Relaxed surfaces of TbMoSi (P4/nmm)

Miller indices refer to the conventional cell with roughly a = 4.1 Å, c = 7.0 Å. A slab's termination, or an adsorbate's site, needn't be the most stable one. Unless it was free, the lattice is the bulk crystal's, which may come from another functional.

A (001) slab (4 Mo, 4 Si and 4 Tb atoms, net moment 1 μB), relaxed in r2SCAN:
12
Lattice="3.897 0 0 0 3.897 0 0 0 28.5525" pbc="T T F"
Tb 0 1.949 7.754
Si 1.949 0 8.692
Mo 0 0 10.414
Mo 1.949 1.949 10.414
Si 0 1.949 12.176
Tb 1.949 0 13.158
Tb 0 1.949 15.395
Si 1.949 0 16.377
Mo 0 0 18.138
Mo 1.949 1.949 18.138
Si 0 1.949 19.86
Tb 1.949 0 20.799
